Relaxed point defects in AlAs (P63mc)

Each is one defect in a periodic cell, named by the atoms that it adds and removes. Nearby atoms may have rearranged, and its site needn't be the most stable one. Unless it was free, the lattice is the bulk crystal's, which may come from another functional.

Ge in place of one As atom (Al24As23Ge, charge +3, atomic moments summing to 1 μB), relaxed in r2SCAN+rVV10:
48
Lattice="7.9937 0 -6.5721 -3.9968 6.9227 -6.5721 3.9968 6.9227 6.5721" pbc="T T T"
Al 1.894 8.004 -9.812
As 3.993 4.608 -7.397
As 2.001 8.071 -7.382
As 6 8.086 -7.364
Al -1.986 5.771 -6.575
Al 2.009 5.754 -6.569
Al 5.993 5.762 -6.587
Al 4.005 9.239 -6.551
Al 6.022 12.691 -6.577
Ge 7.979 2.285 -4.169
As 3.993 2.311 -4.127
As 5.989 5.747 -4.134
As -2.024 5.777 -4.117
As 1.994 5.77 -4.116
As 3.991 9.227 -4.109
As 7.984 9.22 -4.112
As 0.009 9.253 -4.126
As 5.994 12.675 -4.126
Al -0.008 4.605 -3.31
Al 3.975 4.609 -3.285
Al 1.984 8.058 -3.274
Al 5.988 8.063 -3.277
Al 9.977 8.06 -3.302
Al 0.004 11.529 -3.264
Al 3.972 11.52 -3.263
Al 7.977 11.51 -3.275
Al 8.006 4.697 -3.243
Al -1.931 8.042 -3.221
As 2.021 1.152 -0.828
As 0.006 4.649 -0.848
As 4.005 4.621 -0.84
As 7.998 4.617 -0.815
As 1.996 8.08 -0.83
As 5.993 8.07 -0.833
As 9.969 8.066 -0.839
As 0.01 11.541 -0.82
As 3.999 11.537 -0.823
Al 0.002 2.325 -0.112
Al 4.01 2.334 -0.008
Al 2.025 5.777 -0.021
Al 5.995 5.773 -0.006
Al 0.029 9.247 0.009
Al 4.006 9.229 -0.01
Al 7.989 9.229 -0.01
As 2.036 5.756 2.433
As 5.997 5.763 2.445
As 3.996 9.224 2.442
Al 5.971 8.052 3.288

Ge in place of one As atom (Al48As47Ge, charge -1), relaxed in r2SCAN+rVV10:
96
Lattice="0 0 13.1442 11.9905 6.9227 0 0 13.8455 0" pbc="T T T"
Al 0 2.306 0.045
Al 1.983 5.762 0.01
Al 5.991 5.766 0.006
Al 9.99 5.784 0.011
Al -0.001 9.235 0.007
Al 3.997 9.229 0.006
Al 8.007 9.221 0.01
Al 2.002 12.706 0.01
Al 6 12.689 0.006
Al 10.007 12.687 0.011
Al 3.985 16.142 0.011
Al 7.994 16.153 0.004
Ge 0.002 2.311 2.463
As 1.991 5.786 2.467
As 5.989 5.766 2.466
As 9.977 5.768 2.469
As -0.001 9.237 2.467
As 3.998 9.228 2.464
As 7.983 9.218 2.468
As 2.018 12.687 2.467
As 6 12.689 2.466
As 9.997 12.711 2.469
As 4.007 16.139 2.469
As 7.993 16.156 2.462
Al 1.96 1.17 3.278
Al 3.979 4.606 3.274
Al 7.99 4.612 3.283
Al 1.998 8.08 3.283
Al 5.99 8.076 3.283
Al 10.026 8.098 3.277
Al 3.998 11.531 3.283
Al 8.004 11.53 3.274
Al 11.985 11.5 3.278
Al -0.001 11.553 3.274
Al 5.998 14.999 3.282
Al 9.986 15.006 3.283
As 3.99 4.61 5.743
As 7.99 4.614 5.748
As 1.997 8.08 5.749
As 5.991 8.073 5.748
As 3.999 11.534 5.749
As 7.998 11.535 5.743
As 5.997 14.996 5.748
As 9.991 15.002 5.748
As 11.988 18.465 5.742
As 9.98 8.068 5.754
As 11.987 11.551 5.755
As 2.009 14.992 5.755
Al 0.001 2.307 6.555
Al 1.993 5.768 6.573
Al 5.989 5.764 6.571
Al 9.99 5.773 6.577
Al 0 9.237 6.571
Al 3.998 9.229 6.578
Al 7.997 9.226 6.573
Al 2.001 12.695 6.573
Al 6.002 12.688 6.571
Al 9.997 12.692 6.577
Al 3.995 16.147 6.577
Al 7.994 16.153 6.575
As 0 2.308 9.023
As 4.001 2.312 9.036
As 2.004 5.772 9.032
As 5.994 5.768 9.035
As -0.001 9.231 9.035
As 3.997 9.23 9.041
As 7.988 9.234 9.032
As 1.998 12.685 9.032
As 5.995 12.692 9.035
As 9.985 12.694 9.037
As 7.993 16.153 9.037
As 9.993 19.609 9.036
Al 3.993 4.615 9.869
Al 7.991 4.615 9.865
Al 1.994 8.074 9.865
Al 5.994 8.075 9.865
Al 9.987 8.076 9.854
Al 3.993 11.538 9.865
Al 7.99 11.536 9.869
Al 11.988 11.54 9.854
Al 1.997 14.996 9.854
Al 5.991 14.999 9.865
Al 9.989 14.998 9.865
Al 11.989 18.461 9.869
As 1.994 1.154 12.299
As 3.99 4.611 12.328
As 7.992 4.616 12.323
As 1.995 8.076 12.324
As 5.995 8.075 12.323
As 9.994 8.077 12.298
As 3.996 11.536 12.323
As 7.998 11.535 12.328
As 11.987 11.533 12.299
As 5.993 14.998 12.323
As 9.991 14.998 12.322
As 11.989 18.466 12.327

Ge in place of one As atom (Al48As47Ge, charge +1), relaxed in r2SCAN+rVV10:
96
Lattice="0 0 13.1442 11.9905 6.9227 0 0 13.8455 0" pbc="T T T"
As 2.025 5.794 2.447
As 6.003 5.77 2.449
As 7.982 9.216 2.446
Ge 11.944 9.217 2.411
As 10.024 12.642 2.448
As 8.001 16.122 2.45
As 4.013 16.159 2.448
As 9.968 19.589 2.446
As 0.005 9.231 2.451
As 3.989 9.257 2.45
As 1.972 12.738 2.451
As 6.003 12.689 2.45
Al 2.025 1.214 3.328
Al 0.09 4.601 3.315
Al 4.015 4.624 3.282
Al 2.009 8.095 3.292
Al 5.993 8.08 3.286
Al 10.004 8.054 3.303
Al 8.011 11.516 3.285
Al 3.999 11.566 3.291
Al 6.009 14.989 3.293
Al 10.019 14.976 3.287
Al 7.994 18.438 3.286
Al 11.98 18.469 3.285
As 3.986 4.613 5.736
As 1.985 8.075 5.743
As 5.976 8.072 5.738
As 3.98 11.539 5.741
As 7.979 11.53 5.738
As 5.98 14.992 5.743
As 9.981 14.992 5.737
As 7.976 18.449 5.739
As 11.972 18.454 5.738
As 1.996 1.154 5.765
As 0 4.623 5.757
As 9.963 8.059 5.761
Al 3.988 2.314 6.582
Al 1.995 5.768 6.583
Al 5.98 5.764 6.569
Al 9.969 5.757 6.576
Al 3.981 9.226 6.573
Al 7.97 9.222 6.573
Al 11.958 9.222 6.571
Al 1.973 12.682 6.575
Al 5.98 12.685 6.573
Al 9.972 12.684 6.57
Al 7.976 16.146 6.572
Al 11.975 16.148 6.572
As 4.003 2.314 9.031
As 2.009 5.775 9.031
As 5.995 5.769 9.024
As 3.995 9.236 9.028
As 7.982 9.232 9.023
As 11.984 9.23 9.023
As 1.993 12.687 9.026
As 5.994 12.691 9.028
As 9.986 12.692 9.021
As 7.994 16.148 9.027
As 11.989 16.151 9.028
As 9.987 19.602 9.025
Al 2.003 1.157 9.84
Al 0.007 4.623 9.837
Al 9.982 8.069 9.833
Al 4.001 4.618 9.86
Al 1.999 8.082 9.855
Al 5.991 8.075 9.854
Al 3.996 11.542 9.856
Al 7.994 11.535 9.854
Al 5.997 14.997 9.854
Al 9.994 14.997 9.855
Al 7.989 18.456 9.853
Al 11.986 18.459 9.856
As 1.985 1.153 12.288
As 3.981 4.611 12.315
As 7.975 4.604 12.309
As 1.983 8.076 12.311
As 5.975 8.073 12.311
As 9.966 8.064 12.275
As 3.976 11.542 12.315
As 7.979 11.529 12.311
As 11.982 11.541 12.283
As 5.977 14.993 12.311
As 9.979 14.989 12.314
As 11.97 18.457 12.313
Al 3.973 2.301 13.135
Al 1.979 5.765 13.135
Al 5.979 5.763 13.137
Al 9.966 5.769 13.135
Al 3.977 9.23 13.137
Al 7.98 9.215 13.135
Al 11.952 9.222 13.128
Al 1.969 12.7 13.135
Al 5.981 12.685 13.136
Al 9.982 12.672 13.133
Al 7.975 16.142 13.136
Al 11.974 16.149 13.137

Ge in place of one As atom (Al48As47Ge, atomic moments summing to 0.5 μB), relaxed in r2SCAN+rVV10:
96
Lattice="0 0 13.1442 11.9905 6.9227 0 0 13.8455 0" pbc="T T T"
Al 3.985 2.301 0
Al 3.991 9.23 -0.001
Ge 11.95 9.218 2.426
As 2.021 5.79 2.454
As 6.007 5.77 2.456
As 0.007 9.233 2.458
As 7.986 9.211 2.452
As 3.991 9.253 2.459
As 1.981 12.722 2.456
As 6.007 12.688 2.458
As 10.017 12.659 2.457
As 8 16.126 2.455
As 4.009 16.157 2.459
As 9.969 19.598 2.454
Al 2.005 1.2 3.315
Al 0.067 4.596 3.306
Al 4.008 4.622 3.278
Al 2.006 8.085 3.288
Al 5.989 8.081 3.284
Al 10.01 8.065 3.296
Al 8.008 11.514 3.282
Al 3.996 11.561 3.288
Al 6 14.992 3.288
Al 10.011 14.981 3.285
Al 7.994 18.438 3.284
Al 11.978 18.469 3.281
As 3.994 4.613 5.737
As 1.996 8.075 5.745
As 5.983 8.073 5.742
As 3.994 11.538 5.745
As 7.991 11.533 5.742
As 5.988 14.996 5.744
As 9.991 14.997 5.742
As 7.985 18.45 5.742
As 11.981 18.458 5.741
As 0.004 4.626 5.759
As 9.977 8.061 5.763
As 2.006 14.998 5.763
Al 3.997 2.312 6.582
Al 2.003 5.768 6.578
Al 5.992 5.765 6.569
Al -0.001 9.229 6.572
Al 3.993 9.229 6.576
Al 7.986 9.222 6.569
Al 11.977 9.227 6.567
Al 1.99 12.685 6.571
Al 5.996 12.689 6.573
Al 9.986 12.689 6.574
Al 7.989 16.147 6.572
Al 9.982 19.607 6.576
As 4.005 2.312 9.037
As 2.009 5.774 9.031
As 5.998 5.769 9.029
As 0.001 9.229 9.032
As 4.001 9.233 9.036
As 7.99 9.233 9.023
As 11.987 9.229 9.025
As 1.998 12.686 9.026
As 5.997 12.69 9.032
As 9.988 12.692 9.028
As 7.998 16.152 9.031
As 9.995 19.606 9.03
Al 0.004 4.62 9.843
Al 9.984 8.071 9.846
Al 2 14.998 9.845
Al 3.999 4.617 9.862
Al 7.993 4.614 9.856
Al 2 8.078 9.857
Al 5.998 8.075 9.857
Al 0 11.536 9.861
Al 3.995 11.54 9.86
Al 7.994 11.534 9.86
Al 5.998 14.998 9.856
Al 9.993 14.997 9.859
As 1.997 1.154 12.293
As -0.001 4.617 12.29
As 3.99 4.61 12.319
As 1.995 8.076 12.314
As 5.985 8.072 12.316
As 9.982 8.068 12.291
As 3.99 11.54 12.32
As 7.99 11.532 12.319
As 5.987 14.995 12.314
As 9.99 14.993 12.319
As 7.986 18.451 12.314
As 11.982 18.458 12.319
Al 1.989 5.765 13.14
Al 5.99 5.763 13.142
Al 9.981 5.772 13.141
Al 7.995 9.218 13.139
Al 11.975 9.226 13.142
Al 1.988 12.702 13.137
Al 5.995 12.688 13.142
Al 9.998 12.679 13.139
Al 7.988 16.145 13.139
Al 11.988 16.152 13.143
